Relaxed crystal structures

Ba2P2S6 (P21/c), relaxed in r2SCAN+rVV10:
{"group": "P2_1/n", "cell": {"a": 10.009, "b": 7.565, "c": 6.737, "beta": 91.13}, "sites": [["Ba", "4e", 0.2503, 0.407, 0.9606], ["P", "4e", 0.0609, 0.3844, 0.4544], ["S", "4e", 0.2507, 0.4733, 0.4375], ["S", "4e", 0.9785, 0.2975, 0.1955], ["S", "4e", 0.0376, 0.2054, 0.675]]}

HfPS2 (P-3m1), relaxed in r2SCAN+rVV10:
{"group": "P-3m1", "cell": {"a": 3.542, "c": 16.229}, "sites": [["P", "2d", "1/3", "2/3", 0.0363], ["S", "2d", "2/3", "1/3", 0.2258], ["Hf", "2c", 0, 0, 0.317], ["S", "2d", "1/3", "2/3", 0.4079]]}

SiPS2 (P2/m), relaxed in r2SCAN+rVV10:
{"group": "P2/m", "cell": {"a": 5.705, "b": 3.337, "c": 18.7, "beta": 90.65}, "sites": [["P", "2m", 0.8342, 0, 0.0322], ["P", "2n", 0.3344, 0.5, 0.0328], ["Si", "2m", 0.146, 0, 0.3734], ["Si", "2m", 0.6417, 0, 0.2664], ["S", "2m", 0.7709, 0, 0.3731], ["S", "2m", 0.2667, 0, 0.2667], ["S", "2n", 0.2619, 0.5, 0.4368], ["S", "2n", 0.7521, 0.5, 0.2028]]}

SiPS2 (P2/m), relaxed in r2SCAN+rVV10:
{"group": "P2/m", "cell": {"a": 5.772, "b": 3.334, "c": 19.301, "beta": 86.27}, "sites": [["P", "2m", 0.8234, 0, 0.0296], ["P", "2n", 0.3297, 0.5, 0.0333], ["Si", "2m", 0.1717, 0, 0.3811], ["Si", "2m", 0.9565, 0, 0.2575], ["S", "2m", 0.8131, 0, 0.362], ["S", "2m", 0.3149, 0, 0.2767], ["S", "2n", 0.276, 0.5, 0.4417], ["S", "2n", 0.8541, 0.5, 0.1964]]}

Ba2P2TeS5 (P-1), relaxed in r2SCAN+rVV10:
{"group": "P-1", "cell": {"a": 10.308, "b": 7.623, "c": 6.941, "alpha": 90.56, "beta": 90.62, "gamma": 89.73}, "sites": [["Ba", "2i", 0.2516, 0.4172, 0.9786], ["Ba", "2i", 0.2685, 0.8912, 0.5403], ["P", "2i", 0.0595, 0.3852, 0.4532], ["P", "2i", 0.4445, 0.8832, 0.0469], ["S", "2i", 0.2463, 0.4682, 0.4399], ["S", "2i", 0.9806, 0.3037, 0.1995], ["Te", "2i", 0.0303, 0.1779, 0.7086], ["S", "2i", 0.2598, 0.9649, 0.0743], ["S", "2i", 0.5314, 0.7981, 0.2933], ["S", "2i", 0.4669, 0.7024, 0.8319]]}

Sr2P2TeS5 (P1), relaxed in r2SCAN+rVV10:
{"group": "P1", "cell": {"a": 9.649, "b": 7.613, "c": 6.958, "alpha": 90.2, "beta": 91.73, "gamma": 90.06}, "sites": [["Sr", "1a", 0.26, 0.39, 0.975], ["Sr", "1a", 0.7458, 0.6183, 0.0253], ["Sr", "1a", 0.2629, 0.8644, 0.5263], ["Sr", "1a", 0.7286, 0.1032, 0.4689], ["P", "1a", 0.0657, 0.3939, 0.4398], ["P", "1a", 0.9336, 0.6087, 0.5576], ["S", "1a", 0.2591, 0.49, 0.3979], ["S", "1a", 0.7453, 0.5012, 0.6035], ["Te", "1a", 0.9486, 0.2792, 0.1541], ["S", "1a", 0.0366, 0.6928, 0.8005], ["Te", "1a", 0.0533, 0.1674, 0.6779], ["S", "1a", 0.9331, 0.7935, 0.3481], ["P", "1a", 0.4327, 0.8867, 0.0615], ["P", "1a", 0.5583, 0.1034, 0.9379], ["S", "1a", 0.2447, -0.0126, 0.1107], ["S", "1a", 0.7462, 0.9985, 0.8892], ["S", "1a", 0.5384, 0.8009, 0.3018], ["S", "1a", 0.4566, 0.1847, 0.6944], ["S", "1a", 0.4408, 0.6982, 0.8528], ["S", "1a", 0.5551, 0.2937, 0.1433]]}

Ba2P2PoS5 (P-1), relaxed in r2SCAN+rVV10:
{"group": "P-1", "cell": {"a": 10.312, "b": 7.798, "c": 6.818, "alpha": 87.22, "beta": 90.58, "gamma": 92.86}, "sites": [["Ba", "2i", 0.2556, 0.4626, 0.9673], ["Ba", "2i", 0.2826, 0.9176, 0.5042], ["P", "2i", 0.0658, 0.3969, 0.4633], ["P", "2i", 0.4623, 0.8649, 0.019], ["S", "2i", 0.2489, 0.5077, 0.459], ["S", "2i", 1.0036, 0.3142, 0.2004], ["Po", "2i", 0.0404, 0.1598, 0.7275], ["S", "2i", 0.2675, 0.8769, 0.0237], ["S", "2i", 0.5386, 0.7697, 0.2738], ["S", "2i", 0.5205, 0.7428, 0.7808]]}

Ba2P2PoS5 (P1), relaxed in r2SCAN+rVV10:
{"group": "P1", "cell": {"a": 10.21, "b": 7.741, "c": 7.11, "alpha": 89.91, "beta": 91.59, "gamma": 90.3}, "sites": [["Ba", "1a", 0.262, 0.42, 0.975], ["Ba", "1a", 0.7458, 0.6176, 0.026], ["Ba", "1a", 0.2595, 0.8861, 0.5206], ["Ba", "1a", 0.7251, 0.0932, 0.4677], ["P", "1a", 0.0608, 0.4015, 0.4636], ["P", "1a", 0.9364, 0.6221, 0.5533], ["S", "1a", 0.2495, 0.4838, 0.4381], ["S", "1a", 0.7527, 0.5259, 0.5792], ["Po", "1a", 0.9624, 0.2795, 0.1607], ["S", "1a", 0.0232, 0.7086, 0.7973], ["Po", "1a", 0.035, 0.1682, 0.7069], ["S", "1a", 0.9478, 0.7985, 0.3423], ["P", "1a", 0.4363, 0.8895, 0.0458], ["P", "1a", 0.5535, 0.1158, 0.9482], ["S", "1a", 0.2522, 0.972, 0.0783], ["S", "1a", 0.736, 0.0235, 0.9152], ["S", "1a", 0.5256, 0.7997, 0.2869], ["S", "1a", 0.4639, 0.1998, 0.7068], ["S", "1a", 0.4571, 0.7157, 0.8336], ["S", "1a", 0.5435, 0.2959, 0.1553]]}

Ra2P2PoS5 (P-1), relaxed in r2SCAN+D4:
{"group": "P-1", "cell": {"a": 10.532, "b": 7.89, "c": 6.935, "alpha": 87.33, "beta": 90.51, "gamma": 92.75}, "sites": [["Ra", "2i", 0.256, 0.4638, 0.9737], ["Ra", "2i", 0.2804, 0.9254, 0.5041], ["P", "2i", 0.0637, 0.3958, 0.4662], ["P", "2i", 0.4606, 0.8671, 0.0148], ["S", "2i", 0.2441, 0.5014, 0.4625], ["S", "2i", 0.003, 0.311, 0.209], ["Po", "2i", 0.0355, 0.1665, 0.7311], ["S", "2i", 0.2702, 0.8853, 0.0176], ["S", "2i", 0.5314, 0.7651, 0.2638], ["S", "2i", 0.5174, 0.7486, 0.7783]]}

Ra2P2PoS5 (P-1), relaxed in r2SCAN+D4:
{"group": "P-1", "cell": {"a": 10.101, "b": 8.114, "c": 7.137, "alpha": 86.55, "beta": 90.67, "gamma": 90.59}, "sites": [["Ra", "2i", 0.2532, 0.3915, 0.9409], ["Ra", "2i", 0.2474, 0.9319, 0.5428], ["P", "2i", 0.0571, 0.3889, 0.4559], ["P", "2i", 0.4333, 0.8957, 0.0508], ["Po", "2i", 0.2919, 0.5, 0.4207], ["S", "2i", 0.9749, 0.316, 0.2126], ["S", "2i", 0.0312, 0.2137, 0.6689], ["S", "2i", 0.2483, 0.9848, 0.0662], ["S", "2i", 0.5162, 0.812, 0.2999], ["S", "2i", 0.4504, 0.7271, 0.854]]}

Ra2P2PoS5 (P1), relaxed in r2SCAN+D4:
{"group": "P1", "cell": {"a": 10.283, "b": 7.876, "c": 7.208, "alpha": 89.16, "beta": 92.07, "gamma": 90.12}, "sites": [["Ra", "1a", 0.262, 0.395, 0.938], ["Ra", "1a", 0.7473, 0.5888, 0.022], ["Ra", "1a", 0.2481, 0.9231, 0.5259], ["Ra", "1a", 0.7427, 0.0554, 0.4822], ["P", "1a", 0.0582, 0.3677, 0.4647], ["P", "1a", 0.9401, 0.596, 0.5413], ["Po", "1a", 0.2901, 0.4707, 0.4309], ["S", "1a", 0.7551, 0.5124, 0.5619], ["Po", "1a", 0.9663, 0.2422, 0.1657], ["S", "1a", 0.0233, 0.6848, 0.7808], ["S", "1a", 0.0355, 0.198, 0.6781], ["S", "1a", 0.9605, 0.767, 0.3309], ["P", "1a", 0.4425, 0.8788, 0.0405], ["P", "1a", 0.5688, 0.0971, 0.9573], ["S", "1a", 0.2602, 0.9692, 0.058], ["S", "1a", 0.7504, 0.0019, 0.9342], ["S", "1a", 0.5224, 0.7867, 0.2839], ["S", "1a", 0.4885, 0.1879, 0.7137], ["S", "1a", 0.4597, 0.7141, 0.8281], ["S", "1a", 0.5536, 0.2692, 0.161]]}

Ba2P2PoS5 (P-1), relaxed in r2SCAN+rVV10:
{"group": "P-1", "cell": {"a": 9.769, "b": 8.191, "c": 6.914, "alpha": 87.01, "beta": 90.53, "gamma": 90.18}, "sites": [["Ba", "2i", 0.2581, 0.3868, 0.9355], ["Ba", "2i", 0.2416, 0.9199, 0.5566], ["P", "2i", 0.0608, 0.3928, 0.448], ["P", "2i", 0.431, 0.9007, 0.06], ["Po", "2i", 0.2996, 0.5135, 0.4126], ["S", "2i", 0.973, 0.3242, 0.1968], ["S", "2i", 0.0381, 0.2145, 0.6625], ["S", "2i", 0.2421, 0.997, 0.0794], ["S", "2i", 0.5212, 0.8238, 0.3157], ["S", "2i", 0.4437, 0.725, 0.8644]]}

Sr2P2PoS5 (P-1), relaxed in r2SCAN:
{"group": "P-1", "cell": {"a": 9.54, "b": 8.006, "c": 6.84, "alpha": 88.04, "beta": 91.96, "gamma": 89.62}, "sites": [["Sr", "2i", 0.2572, 0.3809, 0.9326], ["Sr", "2i", 0.2423, 0.9084, 0.5549], ["P", "2i", 0.061, 0.3925, 0.4394], ["P", "2i", 0.4312, 0.904, 0.0687], ["Po", "2i", 0.3017, 0.5162, 0.3992], ["S", "2i", 0.9607, 0.3239, 0.1885], ["S", "2i", 0.0494, 0.2066, 0.6507], ["S", "2i", 0.2432, 0.0132, 0.1068], ["S", "2i", 0.5361, 0.8261, 0.3203], ["S", "2i", 0.4312, 0.7193, 0.8726]]}

Ra2P2PoS5 (P-1), relaxed in r2SCAN+D4:
{"group": "P-1", "cell": {"a": 10.492, "b": 7.836, "c": 7.102, "alpha": 91.5, "beta": 93.18, "gamma": 89.46}, "sites": [["Ra", "2i", 0.268, 0.4124, 0.9723], ["Ra", "2i", 0.2512, 0.9236, 0.5152], ["P", "2i", 0.0655, 0.3902, 0.4626], ["P", "2i", 0.4396, 0.8908, 0.0386], ["S", "2i", 0.2445, 0.4843, 0.4502], ["Po", "2i", 0.9702, 0.2531, 0.1604], ["S", "2i", 0.0515, 0.2217, 0.6735], ["S", "2i", 0.2624, 0.9911, 0.0605], ["S", "2i", 0.5167, 0.7983, 0.2841], ["S", "2i", 0.4528, 0.7194, 0.8211]]}

Ra2P2PoS5 (P-1), relaxed in r2SCAN+rVV10:
{"group": "P-1", "cell": {"a": 10.516, "b": 7.84, "c": 6.918, "alpha": 87.13, "beta": 90.54, "gamma": 92.75}, "sites": [["Ra", "2i", 0.2558, 0.4635, 0.9735], ["Ra", "2i", 0.2806, 0.9281, 0.5027], ["P", "2i", 0.0636, 0.395, 0.467], ["P", "2i", 0.4602, 0.8666, 0.0145], ["S", "2i", 0.2445, 0.5011, 0.4628], ["S", "2i", 0.0029, 0.3097, 0.2091], ["Po", "2i", 0.0345, 0.1641, 0.733], ["S", "2i", 0.2696, 0.8868, 0.0165], ["S", "2i", 0.5306, 0.7625, 0.2644], ["S", "2i", 0.5169, 0.7481, 0.777]]}
